Relaxed structures from a DFT study of Rh on Si's site in SiGe (F-43m)

They can include metastable forms and reference structures, such as a clean host or a free molecule. Learned potentials proposed many of the starting structures, and made any amorphous part.

A periodic cell (Ge128RhSi127, charge -1, net moment 2 μB), relaxed in HSE06:
256
Lattice="-11.1025 11.1025 11.1025 11.1025 -11.1025 11.1025 11.1025 11.1025 -11.1025" pbc="T T T"
Si 6.942 9.712 -6.943
Si 12.49 9.712 -6.94
Ge 11.102 8.324 -5.55
Ge 8.338 11.102 -5.564
Ge 5.554 13.878 -5.554
Ge 13.876 5.569 -5.53
Si 15.267 4.167 -4.162
Si 6.939 6.938 -4.165
Si 4.167 9.712 -4.166
Si 9.715 9.714 -4.166
Si 6.955 12.49 -4.181
Si 12.491 6.953 -4.148
Ge 2.772 2.777 -2.773
Ge 8.325 2.777 -2.775
Ge 5.549 5.553 -2.774
Ge 11.1 5.552 -2.776
Ge 8.326 8.327 -2.775
Ge 5.574 11.104 -2.8
Ge 2.787 13.874 -2.776
Ge 5.549 16.651 -2.774
Ge 2.774 19.424 -2.772
Si 4.154 1.389 -1.379
Si 9.713 1.388 -1.39
Si 1.387 4.168 -1.385
Si 6.938 4.165 -1.387
Si 12.489 4.162 -1.39
Si 4.162 6.944 -1.39
Si 9.713 6.939 -1.388
Si 15.263 6.94 -1.386
Si 6.937 9.716 -1.391
Si 4.187 12.48 -1.415
Si 9.711 12.49 -1.388
Si 6.934 15.262 -1.383
Si 4.16 18.035 -1.383
Si 1.384 20.813 -1.386
Si 1.397 15.219 -1.349
Ge 2.741 11.152 -0.066
Ge 2.77 -0.002 0.004
Ge 8.325 0.002 0
Ge 0.001 2.778 0.002
Ge 5.548 2.779 0.002
Ge 11.1 2.776 -0.001
Ge 16.653 2.775 -0.001
Ge 13.874 5.55 0
Ge 2.773 5.56 0.002
Ge 8.32 5.557 0.002
Ge -0.001 8.346 0.001
Ge 5.534 8.346 0.002
Ge 11.099 8.329 0.002
Ge 8.321 11.104 0.001
Ge 5.539 13.878 0.001
Ge 2.784 16.64 0.008
Ge 0.002 19.421 0.004
Ge 0.071 13.766 0.069
Si 4.161 -1.391 1.389
Si 9.72 -1.38 1.387
Si 1.388 1.389 1.39
Si 6.936 1.389 1.388
Si 12.49 1.387 1.386
Si 18.042 1.387 1.387
Si -1.387 4.168 1.389
Si 4.161 4.17 1.389
Si 9.711 4.166 1.388
Si 15.259 4.157 1.387
Si 6.929 6.95 1.386
Si 12.487 6.939 1.388
Si 1.384 6.953 1.386
Si 9.71 9.715 1.389
Si 4.125 9.759 1.361
Si 6.93 12.493 1.387
Si -1.348 15.217 1.399
Si 4.18 15.279 1.409
Si 1.389 18.03 1.391
Si -1.387 20.813 1.386
Rh 1.449 12.437 1.451
Ge -0.066 11.149 2.746
Ge 8.336 -2.765 2.775
Ge 13.877 -2.775 2.775
Ge 0.002 -0.002 2.772
Ge 5.548 0 2.775
Ge 11.104 0.004 2.777
Ge 16.654 -0.001 2.775
Ge -2.775 2.777 2.773
Ge 2.776 2.779 2.777
Ge 8.323 2.779 2.777
Ge 13.874 2.773 2.777
Ge 16.642 5.542 2.775
Ge 0.001 5.56 2.775
Ge 5.546 5.562 2.778
Ge 11.099 5.552 2.777
Ge 8.319 8.331 2.779
Ge 2.764 8.358 2.766
Ge 5.529 11.114 2.77
Ge 11.099 11.1 2.779
Ge -2.776 13.874 2.788
Ge 2.765 13.92 2.767
Ge 8.322 13.877 2.776
Ge 0.007 16.64 2.785
Ge -2.773 19.424 2.775
Ge 2.775 19.423 2.777
Si 1.359 9.757 4.13
Si 4.166 -4.165 4.168
Si 9.715 -4.163 4.162
Si 6.938 -1.385 4.163
Si 12.49 -1.387 4.164
Si -1.381 1.389 4.155
Si 4.163 1.389 4.165
Si 9.713 1.391 4.164
Si 15.266 1.386 4.164
Si 1.387 4.17 4.163
Si 6.936 4.169 4.165
Si 12.487 4.163 4.165
Si -1.392 6.944 4.164
Si 9.71 6.939 4.166
Si 15.261 6.938 4.164
Si 4.151 6.959 4.153
Si -4.167 9.712 4.169
Si 6.924 9.725 4.155
Si 12.487 9.71 4.169
Si -1.416 12.479 4.189
Si 4.15 12.519 4.152
Si 9.71 12.49 4.165
Si 1.408 15.279 4.182
Si -1.384 18.035 4.161
Ge 11.102 -2.778 5.548
Ge 16.654 -2.777 5.548
Ge 0 2.779 5.549
Ge 2.776 5.561 5.548
Ge 0.001 8.344 5.538
Ge 5.547 8.332 5.549
Ge 2.768 11.114 5.531
Ge 0 13.878 5.541
Ge 8.328 -5.551 5.553
Ge 5.551 -2.773 5.552
Ge 2.773 0 5.55
Ge 8.325 0.001 5.55
Ge 13.878 -0.001 5.553
Ge 5.552 2.777 5.554
Ge 11.103 2.773 5.556
Ge 8.329 5.548 5.559
Ge 13.876 5.55 5.552
Ge -2.776 5.553 5.551
Ge 11.102 8.318 5.56
Ge -2.801 11.104 5.576
Ge 8.321 11.1 5.551
Ge -5.555 13.878 5.555
Ge 5.552 13.878 5.554
Ge -2.776 16.651 5.551
Si 9.715 -6.937 6.942
Si 15.263 -6.939 6.94
Si 6.939 -4.162 6.941
Si 12.49 -4.175 6.925
Si 4.161 -1.385 6.94
Si 9.713 -1.389 6.934
Si 1.387 1.389 6.938
Si 6.943 1.388 6.944
Si 12.491 1.385 6.944
Si -1.389 4.165 6.939
Si 4.163 4.169 6.938
Si 9.718 4.158 6.95
Si 15.265 4.162 6.936
Si -4.166 6.938 6.941
Si 1.384 6.949 6.932
Si 6.936 6.941 6.938
Si -6.945 9.712 6.943
Si -1.393 9.716 6.939
Si 4.154 9.725 6.926
Si 9.711 9.711 6.941
Si 1.385 12.493 6.932
Si 6.941 12.493 6.943
Si -1.385 15.262 6.935
Si 12.488 6.925 6.952
Si -4.183 12.49 6.957
Ge 8.329 -8.327 8.331
Ge 5.551 -5.551 8.33
Ge 11.101 -5.547 8.328
Ge 2.773 -2.765 8.338
Ge 8.326 -2.774 8.328
Ge 13.875 -2.791 8.308
Ge -0.002 0.002 8.327
Ge 5.549 0.001 8.327
Ge 11.101 -0.012 8.324
Ge -2.777 2.777 8.326
Ge 2.775 2.779 8.325
Ge 8.339 2.764 8.34
Ge 5.557 5.548 8.33
Ge 0 5.557 8.323
Ge -2.777 8.327 8.328
Ge 2.777 8.33 8.321
Ge 8.33 8.317 8.332
Ge -5.566 11.102 8.34
Ge 0 11.104 8.323
Ge 5.55 11.1 8.322
Ge 11.1 11.1 8.328
Ge 2.774 13.877 8.324
Ge 11.114 5.523 8.352
Si 9.717 -9.715 9.718
Si 6.941 -6.937 9.717
Si 9.719 -4.154 9.72
Si 1.385 -1.38 9.722
Si 6.933 -1.388 9.715
Si 12.502 -1.398 9.693
Si 4.163 1.391 9.715
Si 9.733 1.37 9.734
Si 1.386 4.166 9.713
Si 6.948 4.157 9.719
Si -1.389 6.939 9.715
Si 4.165 6.939 9.711
Si 9.72 6.923 9.721
Si -4.167 9.714 9.717
Si 1.388 9.715 9.711
Si 6.939 9.711 9.713
Si 4.164 12.49 9.712
Ge 8.327 -5.547 11.103
Ge 5.547 -2.778 11.103
Ge 2.775 0.004 11.106
Ge 8.323 -0.012 11.103
Ge -0.003 2.776 11.102
Ge 5.554 2.773 11.105
Ge 8.352 5.522 11.116
Ge -2.777 5.552 11.102
Ge 2.776 5.552 11.101
Ge -5.552 8.325 11.104
Ge 0 8.328 11.101
Ge 5.559 8.318 11.103
Ge 2.778 11.1 11.101
Ge 8.327 11.1 11.102
Si 6.924 -4.175 12.492
Si 4.162 -1.387 12.492
Si 9.692 -1.398 12.505
Si 1.385 1.387 12.492
Si 6.943 1.385 12.492
Si -1.392 4.162 12.49
Si 4.164 4.162 12.488
Si 1.387 6.939 12.489
Si 6.952 6.924 12.49
Si -4.15 6.953 12.492
Si 4.167 9.71 12.489
Ge 2.773 -2.775 13.879
Ge 8.306 -2.792 13.877
Ge 5.552 -0.001 13.88
Ge 2.775 2.773 13.876
Ge -0.002 5.55 13.876
Ge 5.551 5.55 13.878
Ge -5.532 5.569 13.878
Si 6.938 -6.939 15.264
Si 4.162 1.386 15.267
Si -4.164 4.167 15.269
Si 1.385 4.157 15.26
Si 6.936 4.162 15.266
Si 4.163 6.938 15.263
Ge 2.774 5.543 16.644
Ge 5.546 -2.777 16.656
Ge 2.773 -0.001 16.656
Ge -0.003 2.775 16.654
Si 1.385 1.387 18.043

A periodic cell (Ge128RhSi127, charge -1), relaxed in HSE06:
256
Lattice="-11.1025 11.1025 11.1025 11.1025 -11.1025 11.1025 11.1025 11.1025 -11.1025" pbc="T T T"
Si 9.717 9.715 -9.717
Ge 8.325 8.334 -8.327
Si 9.708 6.955 -6.933
Ge 8.323 11.106 -5.551
Ge 5.55 13.882 -5.552
Ge 8.327 5.554 -5.548
Ge 13.89 5.643 -5.46
Ge 11.101 8.339 -5.541
Si 6.937 6.938 -4.164
Si 9.709 9.722 -4.158
Si 6.93 12.487 -4.164
Si 9.708 4.17 -4.147
Si 15.268 4.176 -4.149
Si 12.487 6.999 -4.103
Ge 8.325 2.775 -2.768
Ge 13.877 2.778 -2.772
Ge 5.554 5.54 -2.78
Ge 11.1 5.562 -2.763
Ge 8.322 8.329 -2.774
Ge 5.539 11.099 -2.775
Ge 2.778 13.866 -2.771
Ge 8.303 13.881 -2.766
Ge 5.542 16.652 -2.774
Si 9.717 1.386 -1.387
Si 15.263 1.385 -1.387
Si 6.937 4.158 -1.384
Si 12.491 4.167 -1.383
Si 18.04 4.16 -1.382
Si 4.165 6.926 -1.4
Si 9.709 6.944 -1.38
Si 6.929 9.712 -1.39
Si 4.107 12.436 -1.376
Si 9.699 12.494 -1.383
Si 6.892 15.246 -1.368
Si 4.156 18.039 -1.382
Si 1.4 15.217 -1.339
Ge 2.622 10.966 -0.14
Ge 8.326 0 0
Ge 19.429 -0.001 0
Ge 0.001 2.774 0
Ge 5.547 2.774 0.002
Ge 11.103 2.776 0.001
Ge 16.65 2.774 0.002
Ge 2.774 5.548 -0.003
Ge 8.322 5.552 0.003
Ge 13.877 5.557 0.005
Ge 5.538 8.328 -0.003
Ge 11.095 8.335 0.009
Ge 8.306 11.107 0.004
Ge 5.477 13.857 0.021
Ge 2.778 16.648 0.012
Ge 0.004 19.428 0.002
Ge 0.129 13.746 0.13
Si 4.106 9.728 1.333
Si 4.161 -1.387 1.385
Si 9.714 -1.389 1.387
Si 1.391 1.388 1.388
Si 6.938 1.388 1.388
Si 12.494 1.388 1.388
Si 18.04 1.388 1.388
Si -1.386 4.163 1.39
Si 4.161 4.163 1.391
Si 9.714 4.164 1.389
Si 15.27 4.171 1.39
Si 1.386 6.94 1.381
Si 6.929 6.939 1.385
Si 12.487 6.945 1.392
Si 9.699 9.719 1.392
Si -1.324 9.756 1.379
Rh 1.694 12.49 1.388
Si 6.905 12.49 1.388
Si -1.324 15.225 1.397
Si 4.106 15.252 1.443
Si 1.386 18.041 1.395
Ge 0.128 11.234 2.646
Ge 2.774 -2.773 2.779
Ge 0.001 0.001 2.776
Ge 5.547 0.001 2.774
Ge 11.103 0 2.775
Ge 16.65 0.002 2.775
Ge -2.776 2.776 2.776
Ge 2.776 2.776 2.783
Ge 8.326 2.776 2.776
Ge 13.878 2.782 2.776
Ge 0.004 5.553 2.775
Ge 5.55 5.551 2.779
Ge 11.096 5.558 2.778
Ge 2.778 8.332 2.764
Ge 8.303 8.337 2.779
Ge -2.736 8.354 2.76
Ge 5.477 11.124 2.755
Ge 11.094 11.1 2.778
Ge -2.755 13.884 2.782
Ge 8.306 13.874 2.772
Ge -0.003 16.67 2.8
Ge 5.538 16.652 2.779
Ge 2.621 14.015 2.916
Si 6.892 9.734 4.144
Si 1.4 9.764 4.115
Si -1.325 12.5 4.124
Si 4.165 -4.15 4.176
Si 1.388 -1.384 4.168
Si 6.937 -1.383 4.161
Si 12.491 -1.392 4.159
Si 18.04 -1.385 4.158
Si -1.388 1.388 4.164
Si 4.168 1.39 4.171
Si 9.717 1.39 4.163
Si 15.263 1.39 4.163
Si -4.162 4.167 4.164
Si 1.385 4.164 4.169
Si 6.941 4.164 4.167
Si 12.487 4.169 4.164
Si -1.38 6.949 4.159
Si 4.156 6.942 4.158
Si 9.702 6.946 4.165
Si -4.138 9.721 4.157
Si 12.487 9.71 4.168
Si 4.107 12.545 4.152
Si 9.699 12.487 4.16
Si -4.156 15.264 4.162
Si 6.928 15.268 4.166
Si 1.373 15.406 4.304
Ge 11.1 -2.786 5.539
Ge 16.656 -2.78 5.54
Ge 8.325 0 5.544
Ge 13.877 -0.003 5.548
Ge -2.772 5.559 5.549
Ge -5.537 8.333 5.545
Ge 0.013 8.358 5.521
Ge -2.737 11.118 5.526
Ge 2.778 11.114 5.547
Ge 8.303 11.099 5.542
Ge -5.543 13.873 5.547
Ge 5.554 -2.765 5.556
Ge 2.775 0.004 5.557
Ge -0.007 2.778 5.558
Ge 5.562 2.774 5.562
Ge 11.106 2.774 5.553
Ge 8.33 5.549 5.559
Ge 2.778 5.552 5.553
Ge 13.881 5.553 5.552
Ge 5.542 8.328 5.55
Ge 11.099 8.318 5.56
Ge -0.003 13.902 5.568
Ge 5.539 13.881 5.551
Si 6.937 -4.163 6.94
Si 12.487 -4.223 6.879
Si 4.166 -1.378 6.948
Si 9.708 -1.394 6.923
Si 15.268 -1.4 6.925
Si 1.385 1.391 6.945
Si 12.489 1.381 6.94
Si -1.4 4.164 6.946
Si 4.168 4.165 6.944
Si 9.723 4.159 6.949
Si 15.259 4.158 6.942
Si -4.165 6.937 6.941
Si 6.937 6.941 6.938
Si 1.387 6.954 6.924
Si -6.934 9.714 6.935
Si -1.38 9.719 6.93
Si 4.157 9.72 6.937
Si 9.702 9.714 6.932
Si -4.144 12.488 6.925
Si 1.386 12.497 6.939
Si 6.93 12.493 6.94
Si 6.959 1.39 6.954
Si 12.49 6.924 6.954
Ge 13.89 -2.867 8.236
Ge 11.1 -5.563 8.317
Ge 5.554 -5.547 8.338
Ge 8.327 -2.778 8.324
Ge -0.008 0.008 8.335
Ge 5.56 0.005 8.332
Ge 11.099 -0.024 8.31
Ge 2.778 2.777 8.331
Ge 5.565 5.545 8.334
Ge -0.003 5.56 8.318
Ge -8.324 8.326 8.326
Ge -2.772 8.33 8.319
Ge 2.778 8.325 8.326
Ge 8.33 8.319 8.33
Ge -5.541 11.104 8.317
Ge 0.004 11.104 8.326
Ge 5.55 11.099 8.328
Ge 11.096 11.101 8.32
Ge 8.322 13.875 8.327
Ge 2.778 -2.734 8.369
Ge 8.366 2.76 8.353
Ge 11.116 5.52 8.358
Si 12.476 -1.528 9.575
Si 9.714 -9.715 9.714
Si 12.491 -6.943 9.711
Si 4.166 -4.154 9.725
Si 9.708 -4.179 9.709
Si 1.382 -1.362 9.741
Si 6.947 -1.386 9.717
Si 4.17 1.392 9.72
Si 1.384 4.168 9.711
Si 6.964 4.157 9.722
Si -1.4 6.932 9.714
Si 4.169 6.934 9.714
Si 9.723 6.929 9.72
Si -4.162 9.714 9.711
Si 1.385 9.709 9.715
Si 6.941 9.711 9.715
Si 12.487 9.714 9.709
Si -6.935 12.489 9.707
Si 9.777 1.378 9.755
Ge 8.325 -5.558 11.103
Ge 5.56 -2.771 11.107
Ge 11.1 -2.792 11.079
Ge 2.78 0.012 11.115
Ge 8.348 -0.006 11.097
Ge -0.008 2.778 11.1
Ge 5.568 2.773 11.106
Ge -2.8 5.541 11.099
Ge 2.778 5.548 11.101
Ge 8.366 5.524 11.119
Ge -5.553 8.327 11.099
Ge -0.007 8.32 11.101
Ge 5.562 8.316 11.104
Ge -8.327 11.102 11.096
Ge 2.776 11.096 11.102
Si 6.959 -4.149 12.493
Si 4.17 -1.383 12.495
Si 1.382 1.388 12.491
Si 6.964 1.388 12.491
Si -1.404 4.159 12.487
Si 4.17 4.158 12.486
Si -4.173 6.939 12.494
Si 1.385 6.933 12.487
Si 6.959 6.924 12.488
Si 4.168 9.707 12.489
Ge 5.562 -5.54 13.877
Ge 2.778 -2.772 13.88
Ge 5.568 0.003 13.876
Ge 2.78 2.763 13.866
Ge -0.008 5.543 13.87
Ge 5.56 5.547 13.874
Ge -2.78 8.326 13.875
Ge 2.775 8.321 13.874
Si 1.382 4.137 15.24
Si 4.168 -4.159 15.267
Si 4.17 1.383 15.261
Si -1.393 6.934 15.258
Si 4.166 6.93 15.256
Ge -0.008 2.767 16.646
Ge 2.778 5.51 16.612
Ge 2.778 -0.002 16.65
Ge -2.78 5.549 16.652
Si 1.385 1.384 18.036
Si -1.393 4.156 18.037
Si 4.166 4.153 18.033
Ge 2.774 2.771 19.424

A periodic cell (Ge128RhSi127, charge +1), relaxed in DD-r2SCAN (7.7% exact exchange):
256
Lattice="-11.077 11.077 11.077 11.077 -11.077 11.077 11.077 11.077 -11.077" pbc="T T T"
Si 9.691 9.694 -9.692
Ge 8.306 8.31 -8.307
Si 9.687 6.929 -6.919
Si 15.227 6.924 -6.926
Si 6.92 9.695 -6.922
Ge 8.306 5.54 -5.537
Ge 5.538 8.308 -5.538
Ge 11.076 8.31 -5.537
Ge 8.304 11.076 -5.536
Si 4.151 4.155 -4.151
Si 15.227 4.151 -4.153
Si 6.921 6.925 -4.152
Si 12.455 6.92 -4.156
Si 9.69 9.695 -4.151
Si 6.92 12.467 -4.151
Si 4.158 15.235 -4.16
Si 9.687 4.158 -4.148
Ge 2.768 2.768 -2.769
Ge 8.306 2.77 -2.766
Ge 13.845 2.769 -2.765
Ge 19.381 2.77 -2.772
Ge 5.538 5.539 -2.769
Ge 11.076 5.539 -2.766
Ge 2.774 8.31 -2.766
Ge 8.307 8.308 -2.769
Ge 13.846 8.305 -2.772
Ge 5.535 11.072 -2.766
Si 4.155 1.386 -1.386
Si 9.691 1.385 -1.383
Si 15.231 1.384 -1.383
Si 1.383 4.152 -1.385
Si 6.92 4.155 -1.382
Si 12.46 4.155 -1.383
Si 17.997 4.152 -1.386
Si 4.15 6.922 -1.382
Si 9.69 6.925 -1.382
Si 15.228 6.921 -1.386
Si 6.923 9.695 -1.382
Si 12.459 9.69 -1.386
Si 4.151 12.481 -1.383
Si 1.404 15.229 -1.383
Ge 2.77 0 -0.001
Ge 8.307 0 0.001
Ge 13.847 -0.001 0
Ge 19.384 0.001 0.001
Ge 5.538 2.768 0.001
Ge 11.075 2.771 0.001
Ge 16.615 2.769 0.001
Ge 2.768 5.535 0.001
Ge 8.304 5.541 -0.001
Ge 13.845 5.539 0.001
Ge 5.535 8.31 -0.005
Ge 11.077 8.308 0.001
Ge 2.763 11.083 0.006
Ge 8.311 11.078 0.001
Ge 0.005 13.84 0.006
Ge 5.548 13.848 -0.002
Ge 2.771 16.626 -0.002
Ge 0 19.388 0.001
Si 4.154 -1.383 1.384
Si 15.232 -1.387 1.386
Si 1.384 1.385 1.385
Si 6.922 1.385 1.385
Si 12.461 1.385 1.385
Si 17.999 1.385 1.385
Si -1.386 4.152 1.384
Si 4.154 4.152 1.386
Si 9.69 4.156 1.386
Si 15.232 4.156 1.383
Si 1.384 6.918 1.385
Si 6.92 6.926 1.391
Si 12.461 6.923 1.385
Si 4.151 9.694 1.405
Si 9.694 9.692 1.386
Rh 1.384 12.462 1.385
Si 6.927 12.462 1.385
Si -1.383 15.229 1.405
Si 4.151 15.229 1.365
Si 1.384 18.005 1.385
Ge 2.768 -2.766 2.769
Ge 8.304 -2.772 2.77
Ge 13.845 -2.769 2.769
Ge -0.002 0 2.771
Ge 5.538 0.001 2.769
Ge 11.075 -0.001 2.769
Ge 16.615 0 2.769
Ge -2.77 2.768 2.769
Ge 2.77 2.769 2.771
Ge 8.307 2.769 2.769
Ge 13.847 2.77 2.769
Ge 0 5.535 2.769
Ge 5.539 5.536 2.77
Ge 11.077 5.539 2.769
Ge -2.767 8.31 2.775
Ge 2.771 8.297 2.771
Ge 8.31 8.307 2.77
Ge 0.005 11.083 2.763
Ge 5.548 11.075 2.771
Ge 2.762 13.84 2.763
Ge -0.003 16.626 2.771
Ge 5.535 16.613 2.775
Si 15.228 -4.152 4.155
Si 1.383 -1.383 4.155
Si 6.92 -1.386 4.152
Si 12.46 -1.385 4.152
Si -1.387 1.386 4.156
Si 4.155 1.383 4.156
Si 9.691 1.384 4.152
Si 15.231 1.385 4.152
Si -4.152 4.155 4.152
Si 1.385 4.152 4.155
Si 6.925 4.152 4.155
Si 12.462 4.154 4.152
Si -1.382 6.922 4.151
Si 4.158 6.917 4.159
Si 9.694 6.921 4.155
Si 1.404 9.694 4.152
Si 6.928 9.688 4.159
Si 4.151 12.442 4.152
Si -1.383 12.481 4.152
Si -4.161 15.235 4.159
Si 1.364 15.229 4.152
Si 6.923 15.228 4.151
Ge 8.307 -5.539 5.539
Ge 13.846 -5.536 5.542
Ge 5.538 -2.77 5.539
Ge 11.076 -2.77 5.536
Ge 2.768 0.001 5.539
Ge 8.306 -0.001 5.536
Ge 13.845 0 5.535
Ge 0 2.768 5.539
Ge 5.541 2.77 5.542
Ge 11.077 2.769 5.535
Ge 16.616 2.77 5.536
Ge -2.77 5.539 5.539
Ge 2.769 5.536 5.54
Ge 8.307 5.538 5.539
Ge 13.846 5.539 5.536
Ge -5.539 8.308 5.539
Ge -0.006 8.31 5.536
Ge 5.539 8.307 5.54
Ge 11.075 8.305 5.542
Ge -2.767 11.072 5.536
Ge 2.77 11.075 5.549
Ge 8.31 11.076 5.54
Ge -5.542 13.847 5.54
Ge -0.003 13.848 5.549
Ge 5.535 13.852 5.536
Ge 2.774 16.613 5.536
Si 6.921 -4.156 6.921
Si 12.455 -4.151 6.926
Si 4.151 -1.386 6.921
Si 9.687 -1.389 6.917
Si 15.227 -1.382 6.922
Si 1.384 1.385 6.923
Si 6.925 1.379 6.926
Si 12.461 1.385 6.918
Si -1.383 4.155 6.921
Si 4.154 4.152 6.926
Si 9.695 4.151 6.923
Si -4.153 6.925 6.921
Si 1.39 6.926 6.921
Si 6.924 6.921 6.925
Si 12.467 6.92 6.926
Si -6.922 9.694 6.921
Si -1.382 9.695 6.924
Si 4.158 9.688 6.929
Si 9.694 9.691 6.926
Si -4.152 12.467 6.921
Si 1.384 12.462 6.928
Si 6.92 12.456 6.921
Ge 5.538 -5.539 8.308
Ge 11.076 -5.541 8.307
Ge 8.306 -2.77 8.307
Ge 0 0 8.308
Ge 5.535 -0.001 8.307
Ge 11.074 -0.002 8.298
Ge -2.767 2.77 8.307
Ge 2.768 2.769 8.308
Ge 8.31 2.774 8.311
Ge 13.848 2.771 8.298
Ge -5.538 5.539 8.307
Ge -0.002 5.541 8.305
Ge 5.538 5.538 8.308
Ge 11.071 5.536 8.311
Ge -8.308 8.31 8.307
Ge -2.77 8.308 8.308
Ge 2.769 8.307 8.311
Ge 8.307 8.307 8.308
Ge -5.536 11.076 8.305
Ge 0 11.077 8.312
Ge 5.539 11.076 8.311
Si 9.687 -4.16 9.688
Si 6.916 -1.389 9.688
Si 12.441 -1.383 9.695
Si -1.383 1.385 9.692
Si 4.151 1.384 9.692
Si 9.694 1.365 9.694
Si -4.149 4.158 9.688
Si 1.385 4.156 9.691
Si 6.922 4.151 9.695
Si -6.919 6.929 9.688
Si -1.383 6.925 9.691
Si 4.154 6.921 9.695
Si 9.695 6.924 9.695
Si -9.692 9.694 9.692
Si -4.152 9.694 9.691
Si 1.385 9.692 9.694
Si 6.925 9.691 9.695
Si 9.69 12.46 9.69
Ge 11.075 -8.308 11.076
Ge 8.306 -5.541 11.076
Ge 5.535 -2.77 11.076
Ge 11.074 -2.78 11.075
Ge 2.768 -0.001 11.076
Ge 8.297 -0.002 11.075
Ge 0 2.77 11.076
Ge 5.534 2.769 11.078
Ge -2.767 5.539 11.076
Ge 2.768 5.538 11.078
Ge 8.31 5.536 11.072
Ge -5.538 8.31 11.076
Ge 0 8.308 11.078
Ge 5.541 8.305 11.076
Si 9.694 -1.383 12.442
Si 6.925 -4.151 12.456
Si 4.151 -1.385 12.461
Si 1.384 1.385 12.462
Si 6.918 1.384 12.462
Si -1.383 4.154 12.461
Si 4.151 4.154 12.463
Si -4.157 6.92 12.456
Si 1.384 6.923 12.462
Si 6.925 6.92 12.468
Si -1.387 9.69 12.46
Ge 5.541 -5.536 13.847
Ge 2.768 -2.769 13.846
Ge 0 -0.001 13.848
Ge 5.534 0 13.846
Ge -2.766 2.769 13.846
Ge 2.768 2.77 13.848
Ge 8.297 2.771 13.848
Ge 0 5.538 13.846
Ge 5.535 5.539 13.847
Si 4.155 -4.152 15.229
Si 1.385 -1.387 15.233
Si 6.922 -1.382 15.228
Si -1.383 1.384 15.232
Si 4.151 1.385 15.232
Si 1.383 4.156 15.233
Si -1.387 6.921 15.229
Ge 2.768 0 16.616
Ge 0 2.769 16.616
Si 1.384 1.385 18
Si -1.387 4.152 17.998
Ge 0 0.001 19.385
